Relaxed structures: Pa-3 PdAs2(100) on Im-3m W(110)

3 cells of PdAs2(100) on 15 of W(110), with [011] along [1-15]; the film is strained by +1.8% and −4.0% in the plane and +1.1% along its normal. The learned potential PET-MAD placed the film on the substrate, for up to three pairs of terminations. DFT then relaxed up to 6 Å on each side of the interface, with the rest of the substrate held and the rest of the film rigid, and the same atoms of each slab alone.

The interface (48 As, 24 Pd and 90 W atoms), relaxed in r2SCAN+rVV10:
162
Lattice="-2.7356 -7.7376 0 10.9426 -7.7376 0 0 0 38.4" pbc="T T F"
W 6.384 -14.183 7.411
W 2.737 -11.604 7.411
W 5.472 -11.604 7.411
W 8.208 -11.604 7.411
W -0.911 -9.024 7.411
W 1.825 -9.024 7.411
W 4.56 -9.025 7.411
W 7.296 -9.024 7.411
W 10.032 -9.024 7.411
W -1.823 -6.445 7.411
W 0.913 -6.445 7.411
W 3.648 -6.445 7.411
W 6.384 -6.445 7.411
W 0.001 -3.866 7.411
W 2.737 -3.866 7.411
W 4.561 -12.895 9.562
W 7.296 -12.895 9.562
W 0.913 -10.315 9.562
W 3.649 -10.315 9.562
W 6.384 -10.315 9.562
W 9.12 -10.315 9.562
W -2.734 -7.736 9.562
W 0.001 -7.736 9.562
W 2.737 -7.736 9.562
W 5.472 -7.736 9.562
W 8.208 -7.736 9.562
W -0.911 -5.157 9.562
W 1.825 -5.157 9.562
W 4.561 -5.157 9.562
W 0.913 -2.578 9.562
W 5.471 -11.606 11.79
W 8.207 -11.606 11.79
W 1.824 -9.027 11.79
W 4.559 -9.027 11.79
W 7.295 -9.027 11.79
W 10.031 -9.027 11.79
W -1.824 -6.448 11.79
W 0.912 -6.448 11.79
W 3.647 -6.448 11.79
W 6.383 -6.448 11.79
W 9.119 -6.448 11.79
W 0 -3.869 11.79
W 2.736 -3.869 11.79
W 5.471 -3.869 11.79
W 1.824 -1.29 11.79
W 8.206 -15.471 14.032
W 7.291 -12.894 14.036
W 3.645 -10.323 14.036
W 6.385 -10.317 14.032
W 9.121 -10.315 14.034
W 0.006 -7.74 14.033
W 2.734 -7.742 14.04
W 5.466 -7.742 14.032
W 8.205 -7.736 14.034
W -0.91 -5.161 14.032
W 1.828 -5.163 14.033
W 4.558 -5.161 14.034
W 7.291 -5.157 14.036
W 0.911 -2.578 14.029
W 3.652 -2.588 14.029
W 1.826 -1.297 16.248
W 6.376 -14.166 16.285
W 5.475 -11.585 16.283
W 8.213 -11.588 16.278
W 1.832 -9.053 16.278
W 4.551 -9.051 16.261
W 7.311 -9.006 16.269
W 10.037 -9.002 16.269
W 0.91 -6.468 16.28
W 3.63 -6.466 16.293
W -1.825 -6.431 16.255
W 6.378 -6.448 16.253
W 0.007 -3.88 16.267
W 2.737 -3.907 16.253
W 5.469 -3.881 16.298
W 5.458 -7.787 18.392
W -0.017 -7.719 18.428
W 7.256 -5.169 18.445
W 3.62 -2.659 18.443
W 0.936 -2.578 18.406
W 8.222 -15.39 18.451
W 7.306 -12.88 18.497
W 6.399 -10.269 18.478
W 9.131 -10.292 18.473
W 2.754 -7.786 18.484
W 8.201 -7.753 18.531
W -0.852 -5.179 18.454
W 4.558 -5.153 18.532
W 3.653 -10.331 18.596
W 1.803 -5.102 18.562
As 5.744 -11.804 20.436
As 6.503 -6.695 20.413
As 9.017 -11.871 20.532
As 0.934 -9.117 20.542
As 3.029 -6.304 20.523
As 0.019 -1.467 20.485
Pd 6.013 -4.316 21.018
Pd 4.564 -8.259 21.053
Pd 0.517 -6.753 21.056
Pd 1.925 -3.102 21.083
Pd 8.626 -9.505 21.188
Pd 7.384 -13.486 21.294
As -1.813 -7.34 21.84
As 6.278 -9.862 21.877
As 2.868 -9.773 21.856
As 0.087 -4.532 21.887
As 8.322 -7.244 21.971
As 3.701 -4.584 22.006
As 4.177 -12.356 23.459
As 9.648 -9.759 23.52
As 4.958 -7.33 23.465
As 1.468 -7.157 23.457
As 2.248 -2.153 23.48
As 7.704 -12.489 23.57
Pd 5.959 -10.813 24.218
Pd 1.893 -9.52 24.198
Pd 7.332 -6.958 24.231
Pd 3.259 -5.637 24.237
Pd -0.843 -4.366 24.235
Pd 0.528 -0.492 24.215
As 7.004 -14.319 24.937
As 7.765 -9.276 24.942
As 4.267 -9.122 24.906
As -0.41 -6.691 24.909
As 5.071 -4.105 24.931
As 1.544 -3.961 24.9
As 9.114 -11.852 26.521
As 5.606 -11.752 26.534
As 0.907 -9.273 26.521
As 6.379 -6.694 26.521
As 2.871 -6.593 26.534
As 0.135 -1.435 26.534
Pd 7.326 -13.404 27.239
Pd 8.695 -9.54 27.241
Pd 4.59 -8.246 27.239
Pd 0.488 -6.961 27.241
Pd 5.959 -4.382 27.241
Pd 1.855 -3.087 27.239
As 6.303 -9.926 27.936
As 2.791 -9.797 27.946
As -1.904 -7.347 27.936
As 8.263 -7.218 27.946
As 3.567 -4.768 27.936
As 0.056 -4.639 27.946
As 7.622 -12.574 29.686
As 4.067 -12.393 29.655
As 9.538 -9.814 29.655
As 4.886 -7.416 29.686
As 1.331 -7.235 29.655
As 2.15 -2.257 29.686
Pd 5.903 -10.83 30.186
Pd 1.838 -9.6 30.194
Pd 7.309 -7.021 30.194
Pd 3.167 -5.671 30.186
Pd -0.897 -4.442 30.194
Pd 0.432 -0.513 30.186
As 6.878 -14.454 30.994
As 4.143 -9.295 30.994
As 7.608 -9.309 31.011
As -0.599 -6.73 31.011
As 4.872 -4.151 31.011
As 1.407 -4.137 30.994

The strained slab of Pa-3 PdAs2(100) alone (48 As and 24 Pd atoms), relaxed in r2SCAN+rVV10:
72
Lattice="-2.7356 -7.7376 0 10.9426 -7.7376 0 0 0 24" pbc="T T F"
As 8.902 -11.955 6.747
As 0.695 -9.376 6.747
As 6.167 -6.797 6.747
As 5.444 -11.93 6.784
As 2.709 -6.772 6.784
As -0.027 -1.614 6.784
Pd 7.217 -13.472 7.612
Pd 8.615 -9.646 7.604
Pd 4.482 -8.314 7.612
Pd 0.408 -7.067 7.604
Pd 5.879 -4.487 7.604
Pd 1.746 -3.156 7.612
As 6.2 -10.05 8.085
As 2.641 -9.857 8.108
As -2.006 -7.47 8.085
As 8.112 -7.278 8.108
As 3.465 -4.891 8.085
As -0.095 -4.699 8.108
As 7.727 -12.48 9.782
As 4.22 -12.352 9.78
As 9.692 -9.773 9.78
As 4.992 -7.322 9.782
As 1.485 -7.194 9.78
As 2.256 -2.163 9.782
Pd 5.991 -10.801 10.492
Pd 1.899 -9.534 10.49
Pd 7.371 -6.955 10.49
Pd 3.255 -5.642 10.492
Pd -0.836 -4.375 10.49
Pd 0.52 -0.484 10.492
As 7.017 -14.297 11.184
As 7.802 -9.266 11.195
As 4.282 -9.138 11.184
As -0.405 -6.687 11.195
As 5.066 -4.107 11.195
As 1.546 -3.98 11.184
As 9.142 -11.843 12.796
As 5.634 -11.742 12.809
As 0.935 -9.263 12.796
As 6.406 -6.684 12.796
As 2.898 -6.584 12.809
As 0.163 -1.425 12.809
Pd 7.353 -13.394 13.514
Pd 8.722 -9.53 13.516
Pd 4.618 -8.236 13.514
Pd 0.515 -6.951 13.516
Pd 5.986 -4.372 13.516
Pd 1.882 -3.078 13.514
As 6.331 -9.917 14.211
As 2.819 -9.788 14.221
As -1.876 -7.337 14.211
As 8.29 -7.208 14.221
As 3.595 -4.758 14.211
As 0.083 -4.629 14.221
As 4.094 -12.383 15.93
As 9.566 -9.804 15.93
As 1.359 -7.225 15.93
As 7.649 -12.565 15.961
As 4.913 -7.406 15.961
As 2.178 -2.248 15.961
Pd 5.931 -10.82 16.461
Pd 1.866 -9.591 16.469
Pd 7.337 -7.012 16.469
Pd 3.195 -5.662 16.461
Pd -0.87 -4.432 16.469
Pd 0.459 -0.503 16.461
As 6.906 -14.444 17.268
As 4.17 -9.285 17.268
As 7.635 -9.3 17.286
As -0.571 -6.721 17.286
As 1.434 -4.127 17.268
As 4.9 -4.141 17.286
